Relaxed structures: BaSb2B2O7

In BaSb2B2O7, every Sb atom was replaced by Al, P or As. Each began in the structure of BaSb2B2O7, and the atoms and the lattice relaxed within its symmetry.

BaAl2B2O7 (R32), unstable to distortion according to a learned potential, relaxed in r2SCAN (doubtful):
{"group": "R32", "cell": {"a": 5.09, "c": 21.986}, "sites": [["Al", "6c", 0, 0, 0.2433], ["B", "6c", 0, 0, 0.436], ["Ba", "3a", 0, 0, 0], ["O", "3b", 0, 0, 0.5], ["O", "18f", 0.0323, 0.5984, 0.0776]]}

BaAl2B2O7 (R32), unstable to distortion according to a learned potential, relaxed in PBEsol:
{"group": "R32", "cell": {"a": 5.076, "c": 21.939}, "sites": [["Al", "6c", 0, 0, 0.2434], ["B", "6c", 0, 0, 0.4358], ["Ba", "3a", 0, 0, 0], ["O", "3b", 0, 0, 0.5], ["O", "18f", 0.0334, 0.6044, 0.0772]]}

BaP2B2O7 (R-3m), relaxed in PBEsol:
{"group": "R-3m", "cell": {"a": 4.811, "c": 21.549}, "sites": [["B", "6c", 0, 0, 0.436], ["Ba", "3a", 0, 0, 0], ["O", "3b", 0, 0, 0.5], ["O", "18h", 0.0045, 0.5022, 0.0741], ["P", "6c", 0, 0, 0.2199]]}

BaAl2B2O7 (R32), held on the lattice of BaSb2B2O7, relaxed in r2SCAN:
{"group": "R32", "cell": {"a": 5.102, "c": 22.032}, "sites": [["Al", "6c", 0, 0, 0.2434], ["B", "6c", 0, 0, 0.4361], ["Ba", "3a", 0, 0, 0], ["O", "3b", 0, 0, 0.5], ["O", "18f", 0.0323, 0.597, 0.0777]]}

BaAl2B2O7 (R32), held on the lattice of BaSb2B2O7, relaxed in PBEsol:
{"group": "R32", "cell": {"a": 5.064, "c": 22.132}, "sites": [["Al", "6c", 0, 0, 0.2427], ["B", "6c", 0, 0, 0.4362], ["Ba", "3a", 0, 0, 0], ["O", "3b", 0, 0, 0.5], ["O", "18f", 0.0336, 0.6069, 0.0778]]}
